Orthorhombic TaNbRu from first principles

TaNbRu was modelled from TaNbCo (Fmmm; itself a constructed crystal) by replacing Co by Ru.

How was it computed?
r2SCAN: meta-GGA DFT (our DFT code), gave the structure
PBEsol: plane-wave DFT (our DFT code), relaxed for itself

Computing times, on virtual CPUs of a shared Intel Xeon server
Method | k-points | One run
r2SCAN (our DFT code) | 9×9×9 | 79 s on 1 CPU
PBEsol (our DFT code) | 9×9×9 | 79 s on 1 CPU
TM (VASP) | 9×9×9 | not given
r2SCAN+rVV10 (our DFT code) | 9×9×9 | 63 s on 1 CPU
HSE06 (our DFT code) | 7×7×7 | 2.5 min on 4 CPUs
HSE12s+SOC (our DFT code) | 7×7×7 | 4.4 min on 16 CPUs
One run is the wall time to compute the 6-atom cell from scratch, at fixed geometry with those k-points, plus any analysis of its bands, orbitals and charges, which differs between methods.

The plasma energy is the unscreened one, from the bands' slopes on the Fermi surface, which was sampled on a fine grid of its own, and not on the k-mesh. It is not the plasmon's energy, which is shifted by transitions between bands. Among metals that have been measured, Drude fits to optical data mostly come within 10% of such values for simple and noble metals. They are up to about 40% lower for transition metals and their compounds, and lower still for strongly correlated ones. The mean over directions is a root mean square. Spin-orbit coupling can matter with Ta: in tests on metals with 5d elements, it lowered the plasma energy by 5% typically and 17% at most. The product ρλ of resistivity and mean free path follows from the Fermi surface alone, which was sampled on a fine grid of its own, and not on the k-mesh. It assumes one mean free path λ for all electrons, and gives neither ρ nor λ by itself. The smaller it is, the less resistivity a thin film's or wire's surfaces add. As a guide to real films it is rough: among metals that have been measured, fits to resistivity against thickness match it for some, and are larger for most, at times tenfold. The mean over directions is a harmonic one. Spin-orbit coupling can matter with Ta: in tests on W and Pt, it raised ρλ by 10 to 25%.

Where are the atoms?
data_TaNbRu
_symmetry_space_group_name_H-M 'Fmmm'
_symmetry_Int_Tables_number 69
_cell_length_a 5.378
_cell_length_b 8.715
_cell_length_c 8.805
_cell_angle_alpha 90
_cell_angle_beta 90
_cell_angle_gamma 90
loop_
_atom_site_label
_atom_site_fract_x
_atom_site_fract_y
_atom_site_fract_z
Ru1 0.25 0.25 0.25
Nb1 0 0.3409 0
Ta1 0 0 0.162

What is known of its stability?
At 0 K, PBEsol finds an imaginary vibration in a supercell of 384 atoms, which may only come from too few k-points.

What does the calculation predict?
Property | Method and value
Formation energy (eV/atom) | r2SCAN gives −0.112, PBEsol gives −0.072
Volume per atom (Å³) | r2SCAN gives 17.20, PBEsol gives 16.86
Drude plasma energy (mean over directions), in eV | r2SCAN gives 3.52, PBEsol gives 3.72
Resistivity times mean free path, ρλ (mean over directions), in 10⁻¹⁶ Ω m² | r2SCAN gives 13.8, PBEsol gives 11.5

It has no band gap in r2SCAN, and the states at the Fermi level are mainly Nb d, Ta d and Ru d. It has none in HSE06 or HSE12s+SOC either.